Relaxed surfaces of ScPd5Au4 (Cmmm)

Miller indices refer to the conventional cell with roughly a = 4.1 Å, b = 19.6 Å, c = 4.1 Å. A slab's termination, or an adsorbate's site, needn't be the most stable one. Unless it was free, the lattice is the bulk crystal's, which may come from another functional.

A (010) slab (4 Au, 5 Pd and 1 Sc atoms), relaxed in r2SCAN:
10
Lattice="4.0124 0 0 0 4.0526 0 0 0 22.7998" pbc="T T F"
Au 0 0 7.443
Au 2.006 2.026 7.489
Pd 2.006 0 9.475
Pd 0 2.026 9.474
Sc 0 0 11.4
Pd 2.006 2.026 11.4
Pd 2.006 0 13.325
Pd 0 2.026 13.326
Au 2.006 2.026 15.311
Au 0 0 15.356

A (010) slab with O added as an adsorbate (16 Au, 1 O, 20 Pd and 4 Sc atoms), relaxed in r2SCAN with the first 24 atoms held:
41
Lattice="0 8.1052 0 -8.0247 -4.0526 0 0 0 22.7998" pbc="T T F"
Au -6.019 -2.026 6.239
Au -4.012 0 6.193
Au 0 0 6.193
Au -6.019 2.026 6.239
Au -2.006 2.026 6.239
Au -4.012 4.053 6.193
Au 0 4.053 6.193
Au -2.006 6.079 6.239
Pd -4.012 -2.026 8.224
Pd -6.019 0 8.225
Pd -2.006 0 8.225
Pd -4.012 2.026 8.224
Pd 0 2.026 8.224
Pd -6.019 4.053 8.225
Pd -2.006 4.053 8.225
Pd 0 6.079 8.224
Pd -6.019 -2.026 10.15
Sc -4.012 0 10.15
Sc 0 0 10.15
Pd -6.019 2.026 10.15
Pd -2.006 2.026 10.15
Sc -4.012 4.053 10.15
Sc 0 4.053 10.15
Pd -2.006 6.079 10.15
Pd -8.006 -2.028 12.087
Pd -4.032 -2.002 12.075
Pd -6.018 -0.016 12.081
Pd -1.982 0.008 12.07
Pd -8.009 2.044 12.078
Pd -4.014 2.022 12.058
Pd -6.014 4.072 12.083
Pd -2.006 4.051 12.051
Au -6.009 1.996 14.041
Au -2.026 2.043 14.044
Au -2.058 6.024 14.035
Au -3.983 0.011 14.076
Au -4.01 4.02 14.096
Au -0.023 4.075 14.088
Au -5.94 -1.961 14.155
Au -0.157 7.956 14.213
O -7.085 -3.049 15.416

A (010) slab with O added as an adsorbate (16 Au, 1 O, 20 Pd and 4 Sc atoms), relaxed in r2SCAN with the first 24 atoms held:
41
Lattice="0 8.1052 0 -8.0247 -4.0526 0 0 0 22.7998" pbc="T T F"
Au -6.019 -2.026 6.239
Au -4.012 0 6.193
Au 0 0 6.193
Au -6.019 2.026 6.239
Au -2.006 2.026 6.239
Au -4.012 4.053 6.193
Au 0 4.053 6.193
Au -2.006 6.079 6.239
Pd -4.012 -2.026 8.224
Pd -6.019 0 8.225
Pd -2.006 0 8.225
Pd -4.012 2.026 8.224
Pd 0 2.026 8.224
Pd -6.019 4.053 8.225
Pd -2.006 4.053 8.225
Pd 0 6.079 8.224
Pd -6.019 -2.026 10.15
Sc -4.012 0 10.15
Sc 0 0 10.15
Pd -6.019 2.026 10.15
Pd -2.006 2.026 10.15
Sc -4.012 4.053 10.15
Sc 0 4.053 10.15
Pd -2.006 6.079 10.15
Pd -2.006 0 12.023
Pd -5.97 0 12.103
Pd -4.004 2.05 12.062
Pd -0.008 2.05 12.062
Pd -6.067 4.053 12.103
Pd -2.006 4.053 12.146
Pd -4.004 6.055 12.062
Pd -0.008 6.055 12.062
Au -6.019 -2.026 14.068
Au -7.982 0 14.105
Au -4.067 0 14.131
Au -6.019 2.026 14.068
Au -2.006 2.075 14.069
Au -7.97 4.053 14.131
Au -4.055 4.053 14.105
Au -2.006 6.03 14.069
O -2.006 0 15.056

A (010) slab with O added as an adsorbate (16 Au, 1 O, 20 Pd and 4 Sc atoms), relaxed in r2SCAN with the first 24 atoms held:
41
Lattice="0 8.1052 0 -8.0247 -4.0526 0 0 0 22.7998" pbc="T T F"
Au -6.019 -2.026 6.239
Au -4.012 0 6.193
Au 0 0 6.193
Au -6.019 2.026 6.239
Au -2.006 2.026 6.239
Au -4.012 4.053 6.193
Au 0 4.053 6.193
Au -2.006 6.079 6.239
Pd -4.012 -2.026 8.224
Pd -6.019 0 8.225
Pd -2.006 0 8.225
Pd -4.012 2.026 8.224
Pd 0 2.026 8.224
Pd -6.019 4.053 8.225
Pd -2.006 4.053 8.225
Pd 0 6.079 8.224
Pd -6.019 -2.026 10.15
Sc -4.012 0 10.15
Sc 0 0 10.15
Pd -6.019 2.026 10.15
Pd -2.006 2.026 10.15
Sc -4.012 4.053 10.15
Sc 0 4.053 10.15
Pd -2.006 6.079 10.15
Pd 0 6.085 12.031
Pd -6.016 0.006 12.065
Pd -2.007 -0.002 12.055
Pd -4.047 2.027 12.106
Pd 0 2.042 12.108
Pd -6.018 4.05 12.055
Pd -2.008 4.058 12.065
Pd -3.978 6.08 12.106
Au -5.968 -2.06 14.062
Au -4.025 -0.017 14.096
Au 0 0.091 14.097
Au -2.057 1.993 14.062
Au -6.015 2.053 14.087
Au 0 3.88 14.141
Au -4 4.036 14.096
Au -2.01 6.105 14.087
O 0 5.752 15.08

A (010) slab with O2H added as an adsorbate (16 Au, 1 H, 2 O, 20 Pd and 4 Sc atoms), relaxed in r2SCAN with the first 24 atoms held:
43
Lattice="0 8.1052 0 -8.0247 -4.0526 0 0 0 22.7998" pbc="T T F"
Au -6.019 -2.026 6.239
Au -4.012 0 6.193
Au 0 0 6.193
Au -6.019 2.026 6.239
Au -2.006 2.026 6.239
Au -4.012 4.053 6.193
Au 0 4.053 6.193
Au -2.006 6.079 6.239
Pd -4.012 -2.026 8.224
Pd -6.019 0 8.225
Pd -2.006 0 8.225
Pd -4.012 2.026 8.224
Pd 0 2.026 8.224
Pd -6.019 4.053 8.225
Pd -2.006 4.053 8.225
Pd 0 6.079 8.224
Pd -6.019 -2.026 10.15
Sc -4.012 0 10.15
Sc 0 0 10.15
Pd -6.019 2.026 10.15
Pd -2.006 2.026 10.15
Sc -4.012 4.053 10.15
Sc 0 4.053 10.15
Pd -2.006 6.079 10.15
Pd -8.003 -2.027 12.091
Pd -4.022 -2.008 12.068
Pd -6.024 -0.004 12.07
Pd -1.977 0.014 12.084
Pd -4.01 2.027 12.056
Pd -8.012 2.061 12.079
Pd -6.012 4.072 12.09
Pd -1.988 4.057 12.053
Au -5.995 1.998 14.048
Au -2.02 2.064 14.048
Au -2.06 6.03 14.046
Au -5.943 -1.94 14.094
Au -3.962 0.037 14.102
Au -4.021 4.042 14.096
Au -0.009 4.079 14.095
Au -0.109 7.975 14.163
O -7.077 -3.165 15.729
H -7.957 -1.549 16.203
O -7.984 -2.452 16.572

A (010) slab with O2H added as an adsorbate (16 Au, 1 H, 2 O, 20 Pd and 4 Sc atoms), relaxed in r2SCAN with the first 24 atoms held:
43
Lattice="0 8.1052 0 -8.0247 -4.0526 0 0 0 22.7998" pbc="T T F"
Au -6.019 -2.026 6.239
Au -4.012 0 6.193
Au 0 0 6.193
Au -6.019 2.026 6.239
Au -2.006 2.026 6.239
Au -4.012 4.053 6.193
Au 0 4.053 6.193
Au -2.006 6.079 6.239
Pd -4.012 -2.026 8.224
Pd -6.019 0 8.225
Pd -2.006 0 8.225
Pd -4.012 2.026 8.224
Pd 0 2.026 8.224
Pd -6.019 4.053 8.225
Pd -2.006 4.053 8.225
Pd 0 6.079 8.224
Pd -6.019 -2.026 10.15
Sc -4.012 0 10.15
Sc 0 0 10.15
Pd -6.019 2.026 10.15
Pd -2.006 2.026 10.15
Sc -4.012 4.053 10.15
Sc 0 4.053 10.15
Pd -2.006 6.079 10.15
Pd -4.005 -2.018 12.078
Pd -6.002 0.001 12.074
Pd -2.011 0.026 12.091
Pd -3.979 2.021 12.095
Pd -0.036 2.035 12.088
Pd -2.007 4.021 12.086
Pd -6.011 4.055 12.057
Pd -0.005 6.077 12.062
Au -6.008 2.05 14.049
Au -1.99 6.067 14.05
Au -6.049 -2.048 14.061
Au -4.063 -0.053 14.113
Au -7.969 0.044 14.111
Au -8.011 4.029 14.096
Au -4.03 4.081 14.097
Au -1.938 2.084 14.153
O -2.369 1.84 16.208
O -3.225 0.706 16.384
H -2.591 0.014 16.633
